Relaxed structures from a DFT study of the reaction 2 As (top layer) → As2(g) + a dimer vacancy (desorption of a group V dimer) at the two atoms of one dimer (bare As and bare As) on clean AlAs(001)-β2(2×4)

They can include metastable forms and reference structures, such as a clean host or a free molecule. Learned potentials proposed many of the starting structures, and made any amorphous part.

A slab (Al44As56H24), relaxed in r2SCAN+rVV10 with the first 56 atoms held:
124
Lattice="16.0245 0 0 0 16.0245 0 0 0 25" pbc="T T F"
H 0.84 0 6
H 3.167 0 6
H 7.173 0 6
H 8.852 0 6
H 11.179 0 6
H 15.185 0 6
H 3.167 4.006 6
H 4.846 4.006 6
H 7.173 4.006 6
H 11.179 4.006 6
H 12.858 4.006 6
H 15.185 4.006 6
H 0.84 8.012 6
H 3.167 8.012 6
H 7.173 8.012 6
H 8.852 8.012 6
H 11.179 8.012 6
H 15.185 8.012 6
H 3.167 12.018 6
H 4.846 12.018 6
H 7.173 12.018 6
H 11.179 12.018 6
H 12.858 12.018 6
H 15.185 12.018 6
As 2.003 0 6.994
As 6.009 0 6.994
As 10.015 0 6.994
As 14.021 0 6.994
As 2.003 4.006 6.994
As 6.009 4.006 6.994
As 10.015 4.006 6.994
As 14.021 4.006 6.994
As 2.003 8.012 6.994
As 6.009 8.012 6.994
As 10.015 8.012 6.994
As 14.021 8.012 6.994
As 2.003 12.018 6.994
As 6.009 12.018 6.994
As 10.015 12.018 6.994
As 14.021 12.018 6.994
Al 2.003 2.003 8.41
Al 6.009 2.003 8.41
Al 10.015 2.003 8.41
Al 14.021 2.003 8.41
Al 2.003 6.009 8.41
Al 6.009 6.009 8.41
Al 10.015 6.009 8.41
Al 14.021 6.009 8.41
Al 2.003 10.015 8.41
Al 6.009 10.015 8.41
Al 10.015 10.015 8.41
Al 14.021 10.015 8.41
Al 2.003 14.021 8.41
Al 6.009 14.021 8.41
Al 10.015 14.021 8.41
Al 14.021 14.021 8.41
As 4.023 2.021 9.821
As 12.002 1.972 9.762
As 0.045 2.087 9.759
As 8.025 2.088 9.817
As 8.025 5.922 9.818
As 4.022 5.992 9.821
As 4.023 10.033 9.821
As 12.002 9.984 9.763
As 0.045 10.096 9.759
As 8.025 10.1 9.818
As 8.025 13.934 9.817
As 4.022 14.004 9.821
As 12.076 6.005 9.915
As 16.003 5.968 9.909
As 12.076 14.017 9.914
As 16.003 13.979 9.909
Al 8.071 -0.001 11.083
Al 8.068 8.011 11.084
Al 4.067 0 11.161
Al 12.344 0.082 11.238
Al 15.823 0.114 11.165
Al 4.066 8.013 11.161
Al 12.342 8.094 11.24
Al 15.823 8.125 11.168
Al 12.208 3.891 11.288
Al 4.099 4.005 11.308
Al 12.209 11.903 11.287
Al 4.1 12.018 11.31
Al 15.959 3.923 11.358
Al 8.048 4.005 11.367
Al 15.958 11.934 11.357
Al 8.049 12.016 11.367
As 10.169 0.005 12.441
As 10.168 8.017 12.442
As 1.93 0.013 12.462
As 1.929 8.026 12.463
As 6.087 8.007 12.468
As 6.089 16.022 12.466
As 14.105 0.735 12.818
As 14.063 3.283 12.813
As 2.079 4.004 12.79
As 10.094 3.995 12.803
As 14.103 8.748 12.82
As 14.063 11.295 12.813
As 2.078 12.015 12.788
As 10.095 12.009 12.801
As 6.06 3.999 12.884
As 6.061 12.014 12.883
Al 2.688 1.849 13.817
Al 9.451 1.843 13.817
Al 2.683 6.17 13.793
Al 9.452 6.157 13.793
Al 2.69 9.862 13.817
Al 9.451 9.859 13.815
Al 2.681 14.182 13.793
Al 9.453 14.172 13.793
Al 6.077 1.769 14.141
Al 6.078 6.229 14.136
Al 6.079 9.782 14.139
Al 6.074 14.244 14.134
As 4.119 1.25 15.632
As 8.032 1.248 15.644
As 8.036 6.742 15.629
As 4.113 6.751 15.615
As 4.12 9.265 15.633
As 8.032 9.262 15.642
As 4.11 14.759 15.617
As 8.036 14.754 15.629

A slab (Al44As54H24), relaxed in r2SCAN+rVV10 with the first 56 atoms held:
122
Lattice="16.0245 0 0 0 16.0245 0 0 0 25" pbc="T T F"
H 0.84 0 6
H 3.167 0 6
H 7.173 0 6
H 8.852 0 6
H 11.179 0 6
H 15.185 0 6
H 3.167 4.006 6
H 4.846 4.006 6
H 7.173 4.006 6
H 11.179 4.006 6
H 12.858 4.006 6
H 15.185 4.006 6
H 0.84 8.012 6
H 3.167 8.012 6
H 7.173 8.012 6
H 8.852 8.012 6
H 11.179 8.012 6
H 15.185 8.012 6
H 3.167 12.018 6
H 4.846 12.018 6
H 7.173 12.018 6
H 11.179 12.018 6
H 12.858 12.018 6
H 15.185 12.018 6
As 2.003 0 6.994
As 6.009 0 6.994
As 10.015 0 6.994
As 14.021 0 6.994
As 2.003 4.006 6.994
As 6.009 4.006 6.994
As 10.015 4.006 6.994
As 14.021 4.006 6.994
As 2.003 8.012 6.994
As 6.009 8.012 6.994
As 10.015 8.012 6.994
As 14.021 8.012 6.994
As 2.003 12.018 6.994
As 6.009 12.018 6.994
As 10.015 12.018 6.994
As 14.021 12.018 6.994
Al 2.003 2.003 8.41
Al 6.009 2.003 8.41
Al 10.015 2.003 8.41
Al 14.021 2.003 8.41
Al 2.003 6.009 8.41
Al 6.009 6.009 8.41
Al 10.015 6.009 8.41
Al 14.021 6.009 8.41
Al 2.003 10.015 8.41
Al 6.009 10.015 8.41
Al 10.015 10.015 8.41
Al 14.021 10.015 8.41
Al 2.003 14.021 8.41
Al 6.009 14.021 8.41
Al 10.015 14.021 8.41
Al 14.021 14.021 8.41
As 4.013 2.004 9.801
As 12.002 1.981 9.761
As 0.049 2.095 9.768
As 8.027 2.066 9.792
As 8.035 5.912 9.812
As 4.019 5.995 9.822
As 4.019 10.028 9.82
As 11.989 9.951 9.792
As 0.051 10.078 9.778
As 8.034 10.11 9.81
As 4.013 14.021 9.801
As 8.028 13.955 9.793
As 12.062 6.031 9.947
As 16.011 5.979 9.928
As 12.076 14.01 9.913
As 16.008 13.969 9.917
Al 8.132 8.012 11.067
Al 8.076 16.023 11.079
Al 4.055 0 11.158
Al 12.344 0.081 11.225
Al 15.827 0.112 11.163
Al 4.069 8.012 11.173
Al 15.841 8.124 11.224
Al 12.189 3.902 11.294
Al 4.064 3.981 11.269
Al 8.072 3.96 11.329
Al 12.192 11.893 11.292
Al 4.064 12.04 11.267
Al 8.072 12.058 11.328
Al 15.96 3.936 11.374
Al 12.244 8.096 11.361
Al 15.959 11.919 11.373
As 10.173 0.001 12.426
As 6.14 8.012 12.409
As 6.085 16.021 12.447
As 1.93 0.011 12.467
As 1.986 8.024 12.577
As 10.055 8.015 12.697
As 14.102 0.735 12.809
As 14.055 3.279 12.811
As 6.036 3.919 12.773
As 2.102 4.03 12.826
As 10.083 4.009 12.815
As 14.054 11.3 12.821
As 2.102 11.986 12.823
As 10.083 11.989 12.812
As 6.036 12.094 12.771
As 14.096 8.756 12.853
Al 8.948 6.045 13.696
Al 8.94 9.97 13.716
Al 9.44 1.849 13.775
Al 2.7 1.853 13.813
Al 2.905 6.161 13.81
Al 2.912 9.868 13.831
Al 2.693 14.173 13.789
Al 9.444 14.16 13.751
Al 6.313 6.121 13.961
Al 6.31 9.896 13.97
Al 6.075 1.755 14.122
Al 6.072 14.257 14.116
As 4.125 1.248 15.627
As 8.037 1.244 15.611
As 4.479 6.744 15.568
As 4.485 9.268 15.581
As 4.116 14.76 15.612
As 8.042 14.752 15.595

A molecule (As2), relaxed in r2SCAN+rVV10:
2
As2
As -0.032 -1.042 0.019
As 0.032 1.042 -0.019
